Relaxed structures: R-3m NaYS2(10-11) on Pnma YCuS2(001)

4 cells of NaYS2(10-11) on 2 of YCuS2(001), with [1-210] along [010]; the film is strained by +0.7% and −0.7% in the plane and +0.2% along its normal. The learned potential PET-MAD placed the film on the substrate, for up to three pairs of terminations. DFT then relaxed up to 6 Å on each side of the interface, with the rest of the substrate held and the rest of the film rigid, and the same atoms of each slab alone.

The interface (24 Cu, 24 Na, 96 S and 48 Y atoms), relaxed in r2SCAN+rVV10:
192
Lattice="-7.8602 0 0 -3.9301 -13.3977 0 0 0 56" pbc="T T F"
Cu -8.851 -7.229 7.5
Cu -4.921 -7.229 7.5
S -8.848 -9.412 7.797
S -4.918 -9.412 7.797
S -6.883 -6.086 7.89
S -2.953 -6.086 7.89
Y -6.882 -8.651 9.311
Y -2.952 -8.651 9.311
Y -8.847 -5.134 9.572
Y -4.917 -5.134 9.572
Cu -10.807 -12.876 10.639
Cu -6.877 -12.876 10.639
S -6.883 -3.985 10.933
S -2.953 -3.985 10.933
S -8.845 -7.306 11.03
S -4.915 -7.306 11.03
S -4.912 -0.55 11.013
S -0.982 -0.55 11.013
S -10.809 -10.688 11.082
S -6.879 -10.688 11.082
Cu -6.883 -6.132 11.824
Cu -2.953 -6.132 11.824
Y -8.844 -11.597 12.646
Y -4.914 -11.597 12.646
Y -6.878 -1.816 12.558
Y -2.948 -1.816 12.558
Cu -8.842 -7.306 13.37
Cu -4.912 -7.306 13.37
S -10.808 -12.884 14.142
S -6.878 -12.884 14.142
S -4.913 -2.734 14.089
S -0.983 -2.734 14.089
S -8.843 -9.433 14.221
S -4.913 -9.433 14.221
S -6.878 -6.185 14.168
S -2.948 -6.185 14.168
Cu -4.913 -0.618 14.946
Cu -0.983 -0.618 14.946
Y -6.878 -8.492 15.741
Y -2.948 -8.492 15.741
Y -8.843 -4.905 15.684
Y -4.913 -4.905 15.684
Cu -10.808 -12.78 16.479
Cu -6.878 -12.78 16.479
S -6.878 -3.965 17.204
S -2.948 -3.965 17.204
S -10.808 -10.664 17.336
S -6.878 -10.664 17.336
S -8.843 -7.213 17.257
S -4.913 -7.213 17.257
S -4.913 -0.514 17.283
S -0.983 -0.514 17.283
Cu -6.878 -6.081 18.061
Cu -2.948 -6.081 18.061
Y -6.878 -1.793 18.799
Y -2.948 -1.793 18.799
Y -8.843 -11.604 18.855
Y -4.913 -11.604 18.855
Cu -8.843 -7.317 19.593
Cu -4.913 -7.317 19.593
S -4.913 -2.734 20.318
S -0.983 -2.734 20.318
S -10.808 -12.884 20.372
S -6.878 -12.884 20.372
S -6.878 -6.185 20.397
S -2.948 -6.185 20.397
S -8.843 -9.433 20.45
S -4.913 -9.433 20.45
Cu -4.912 -0.612 21.158
Cu -0.988 -0.613 21.16
Y -8.84 -4.891 21.936
Y -4.914 -4.892 21.936
Y -6.877 -8.506 21.976
Y -2.948 -8.499 21.97
Cu -10.807 -12.897 22.68
Cu -6.868 -12.885 22.688
S -10.803 -10.728 23.511
S -6.878 -10.723 23.536
S -4.912 -7.245 23.546
S -6.877 -3.982 23.503
S -2.947 -3.985 23.504
S -4.907 -0.678 23.487
S -0.982 -0.683 23.49
S -8.842 -7.242 23.551
Cu -6.875 -6.189 23.924
Cu -2.95 -6.191 23.924
Y -8.857 -11.873 24.895
Y -4.894 -11.875 24.888
Y -6.853 -1.889 25.281
Y -2.964 -1.906 25.275
S -10.811 -12.804 26.501
S -6.872 -12.801 26.486
S -4.906 -2.681 26.835
S -0.98 -2.684 26.823
Cu -4.948 -0.493 27.399
Cu -0.95 -0.485 27.401
Na -8.832 -4.919 28.476
Na -6.877 -11.501 28.917
S -6.934 -6.755 29.185
S -2.94 -6.651 29.253
S -8.85 -13.216 29.543
S -4.942 -13.242 29.552
Y -6.882 -1.474 30.242
Y -8.893 -8.107 30.311
Y -4.912 -8.03 30.269
Y -2.986 -1.534 30.251
S -6.882 -9.889 31.044
S -2.995 -9.871 31.042
S -0.988 -3.259 30.967
S -4.951 -3.22 31.031
Na -6.88 -5.194 31.725
Na -2.989 -5.178 31.755
Na -8.914 -11.828 31.914
Na -4.889 -11.834 31.913
S -6.908 -0.473 32.719
S -2.963 -0.481 32.71
S -8.859 -7.114 32.762
S -4.945 -7.104 32.75
Y -6.899 -8.857 33.579
Y -2.975 -8.857 33.562
Y -4.936 -2.182 33.564
Y -1.006 -2.192 33.564
S -8.867 -10.554 34.437
S -4.937 -10.554 34.437
S -6.902 -3.855 34.437
S -2.972 -3.855 34.437
Na -10.831 -12.509 35.259
Na -6.901 -12.509 35.259
Na -8.866 -5.811 35.259
Na -4.936 -5.811 35.259
S -6.901 -7.767 36.083
S -2.97 -7.767 36.083
S -4.936 -1.068 36.083
S -1.005 -1.068 36.083
Y -8.867 -9.456 36.953
Y -4.937 -9.456 36.953
Y -6.902 -2.758 36.953
Y -2.972 -2.758 36.953
S -10.832 -11.146 37.822
S -6.902 -11.146 37.822
S -8.867 -4.447 37.822
S -4.937 -4.447 37.822
Na -8.866 -13.102 38.644
Na -4.936 -13.102 38.644
Na -6.901 -6.403 38.644
Na -2.971 -6.403 38.644
S -8.866 -8.359 39.468
S -4.936 -8.359 39.468
S -6.901 -1.661 39.468
S -2.97 -1.661 39.468
Y -6.902 -10.049 40.338
Y -2.972 -10.049 40.338
Y -4.937 -3.35 40.338
Y -1.007 -3.35 40.338
S -8.867 -11.739 41.207
S -4.937 -11.739 41.207
S -6.902 -5.04 41.207
S -2.972 -5.04 41.207
Na -8.866 -6.996 42.029
Na -4.936 -6.996 42.029
Na -6.901 -0.297 42.029
Na -2.971 -0.297 42.029
S -6.901 -8.952 42.853
S -2.971 -8.952 42.853
S -4.936 -2.253 42.853
S -1.006 -2.253 42.853
Y -8.869 -10.621 43.723
Y -4.932 -10.632 43.727
Y -6.897 -3.933 43.727
Y -2.974 -3.923 43.723
S -10.82 -12.382 44.53
S -6.912 -12.373 44.526
S -8.877 -5.675 44.526
S -4.925 -5.684 44.53
Na -6.867 -7.644 45.485
Na -2.999 -7.635 45.501
Na -4.964 -0.936 45.501
Na -0.972 -0.945 45.485
S -4.907 -9.63 46.247
S -6.872 -2.931 46.247
S -8.887 -9.587 46.302
S -2.992 -2.888 46.302
Y -10.852 -11.471 47.014
Y -6.877 -11.377 46.972
Y -4.957 -4.772 47.014
Y -8.842 -4.678 46.972
S -4.963 -12.87 47.998
S -8.833 -12.796 48.039
S -6.928 -6.171 47.998
S -2.938 -6.097 48.039
Na -8.895 -7.905 48.519
Na -3 -1.206 48.519

The strained slab of R-3m NaYS2(10-11) alone (24 Na, 48 S and 24 Y atoms), relaxed in r2SCAN+rVV10:
96
Lattice="-7.8602 0 0 -3.9301 -13.3977 0 0 0 33.6" pbc="T T F"
Na -6.875 -11.604 6.926
Na -8.84 -4.905 6.926
S -6.932 -6.703 7.409
S -1.036 -0.004 7.408
S -8.835 -13.331 7.453
S -2.941 -6.631 7.454
Y -4.918 -8.034 8.43
Y -6.881 -1.335 8.43
Y -8.889 -8.125 8.474
Y -2.994 -1.426 8.475
S -6.879 -9.922 9.14
S -0.983 -3.223 9.14
S -2.998 -9.876 9.193
S -4.961 -3.178 9.193
Na -8.903 -11.857 9.947
Na -4.902 -11.87 9.932
Na -6.867 -5.17 9.931
Na -3.007 -5.158 9.949
S -8.858 -7.138 10.922
S -4.95 -7.129 10.916
S -6.914 -0.43 10.916
S -2.963 -0.439 10.922
Y -6.9 -8.89 11.721
Y -2.977 -8.878 11.719
Y -4.942 -2.179 11.718
Y -1.005 -2.191 11.721
S -8.869 -10.559 12.591
S -4.939 -10.559 12.591
S -6.904 -3.86 12.591
S -2.974 -3.86 12.591
Na -10.834 -12.515 13.414
Na -6.904 -12.515 13.414
Na -8.869 -5.816 13.414
Na -4.939 -5.816 13.414
S -6.903 -7.772 14.238
S -2.973 -7.772 14.238
S -4.938 -1.074 14.238
S -1.008 -1.074 14.238
Y -8.87 -9.462 15.107
Y -4.939 -9.462 15.107
Y -6.904 -2.763 15.107
Y -2.974 -2.763 15.107
S -10.835 -11.152 15.976
S -6.904 -11.152 15.976
S -8.869 -4.453 15.976
S -4.939 -4.453 15.976
Na -8.869 -13.108 16.799
Na -4.939 -13.108 16.799
Na -6.904 -6.409 16.799
Na -2.974 -6.409 16.799
S -8.868 -8.365 17.623
S -4.938 -8.365 17.623
S -6.903 -1.666 17.623
S -2.973 -1.666 17.623
Y -6.904 -10.055 18.492
Y -2.974 -10.055 18.492
Y -4.939 -3.356 18.492
Y -1.009 -3.356 18.492
S -8.869 -11.745 19.361
S -4.939 -11.745 19.361
S -6.904 -5.046 19.361
S -2.974 -5.046 19.361
Na -8.869 -7.002 20.184
Na -4.939 -7.002 20.184
Na -6.904 -0.303 20.184
Na -2.974 -0.303 20.184
S -6.903 -8.958 21.008
S -2.973 -8.958 21.008
S -4.938 -2.259 21.008
S -1.008 -2.259 21.008
Y -8.872 -10.627 21.878
Y -4.934 -10.638 21.881
Y -6.899 -3.939 21.881
Y -2.977 -3.928 21.878
S -10.822 -12.388 22.684
S -6.915 -12.379 22.68
S -8.88 -5.68 22.68
S -4.927 -5.689 22.684
Na -6.87 -7.65 23.639
Na -0.974 -0.951 23.639
Na -3.002 -7.641 23.655
Na -4.967 -0.942 23.655
S -4.909 -9.635 24.402
S -6.874 -2.936 24.402
S -8.89 -9.593 24.456
S -2.995 -2.894 24.456
Y -6.88 -11.383 25.126
Y -8.845 -4.684 25.126
Y -10.854 -11.476 25.169
Y -4.959 -4.778 25.169
S -4.966 -12.876 26.153
S -8.835 -12.802 26.194
S -6.931 -6.177 26.153
S -2.94 -6.103 26.194
Na -8.898 -7.91 26.674
Na -3.003 -1.212 26.674
